Relaxed point defects in ZrAl (P4/mmm)

Each is one defect in a periodic cell, named by the atoms that it adds and removes. Nearby atoms may have rearranged, and its site needn't be the most stable one. Unless it was free, the lattice is the bulk crystal's, which may come from another functional.

One Zr vacancy (Al24Zr23), relaxed in r2SCAN:
47
Lattice="-6.0742 0 8.3398 3.0371 -9.1113 -4.1699 6.0742 3.0371 8.3398" pbc="T T T"
Al 1.525 -7.59 -2.064
Al 1.519 -4.556 -2.085
Zr 3.051 -6.097 0.006
Zr 0.007 -6.028 0.012
Zr -0.003 -2.905 0.008
Al 1.479 -7.584 2.105
Al 4.593 -7.573 2.11
Al -1.519 -4.556 2.085
Al 4.578 -4.565 2.095
Al 1.511 -4.539 2.095
Al -1.515 -1.509 2.104
Al 1.498 -1.503 2.101
Zr 3.005 -0.002 4.147
Zr -0.016 -6.079 4.156
Zr 3.073 -6.069 4.187
Zr 6.213 -6.067 4.168
Zr 0.002 -3.007 4.167
Zr 3.05 -3.035 4.184
Zr 6.099 -3.035 4.164
Zr -3.037 0 4.17
Zr -0.013 0.007 4.267
Al -1.538 -4.581 6.25
Al 1.503 -4.554 6.24
Al 4.614 -4.549 6.245
Al 4.57 1.526 6.243
Al -1.533 -7.6 6.266
Al -1.577 -1.525 6.265
Al 1.534 -1.52 6.269
Al 4.575 -1.493 6.26
Zr 3.05 -6.081 8.243
Zr 3.035 -3.067 8.343
Zr -3.062 -3.04 8.345
Zr -0.013 -3.039 8.326
Zr -3.176 -0.007 8.341
Zr -0.036 -0.005 8.322
Zr 0.032 -6.072 8.362
Zr 3.053 0.005 8.353
Al 1.539 -4.571 10.409
Al 4.552 -4.566 10.406
Al -1.541 -1.509 10.415
Al 1.526 -1.535 10.414
Al -1.556 1.498 10.4
Al 1.558 1.51 10.405
Zr 3.04 -3.169 12.502
Zr -0.014 0.022 12.503
Zr 3.03 -0.046 12.498
Al 1.512 1.516 14.573

One Al vacancy (Al23Zr24), relaxed in r2SCAN:
47
Lattice="-6.0742 0 8.3398 3.0371 -9.1113 -4.1699 6.0742 3.0371 8.3398" pbc="T T T"
Zr -0.013 -6.072 0.04
Zr 3.026 -6.074 -0.048
Zr -0.014 -0.001 0.053
Al 4.562 -7.596 2.011
Al 4.569 -4.569 2.05
Al 1.519 -7.593 2.085
Al -1.54 -4.558 2.113
Al 1.517 -4.551 2.079
Al 1.509 -1.581 2.081
Al -1.525 -7.59 2.159
Zr 3.054 -6.071 4.122
Zr 6.059 -6.092 4.13
Zr 6.082 -3.042 4.149
Zr -0.011 -0.011 4.128
Zr 3.041 0.002 4.103
Zr -3.041 -6.076 4.237
Zr 0.011 -6.063 4.211
Zr 0 -3.037 4.17
Zr 3.062 -3.036 4.153
Zr -3.054 -0.003 4.218
Al 4.573 -4.561 6.25
Al 1.567 -4.537 6.249
Al 1.54 -1.516 6.226
Al 4.551 -1.513 6.246
Al 4.542 1.528 6.242
Al 7.504 -4.572 6.263
Al -1.509 -4.493 6.258
Al -4.569 -1.506 6.29
Al -1.517 -1.523 6.26
Al 7.546 -1.501 6.266
Zr 0.014 -6.073 8.287
Zr -3.037 -3.037 8.34
Zr 0.03 -3.04 8.342
Zr 0.013 -0.002 8.3
Zr 3.015 -0.002 8.323
Zr 6.044 0.003 8.338
Zr 3.053 -6.056 8.38
Zr 3.059 -3.035 8.357
Zr -3.026 0 8.388
Al 1.532 -4.566 10.438
Al -1.472 -1.536 10.413
Al 1.523 -1.524 10.434
Al -1.43 1.535 10.417
Al 1.501 1.524 10.43
Al 4.507 1.5 10.431
Zr -0.008 0.005 12.531
Zr 3.012 -0.001 12.527
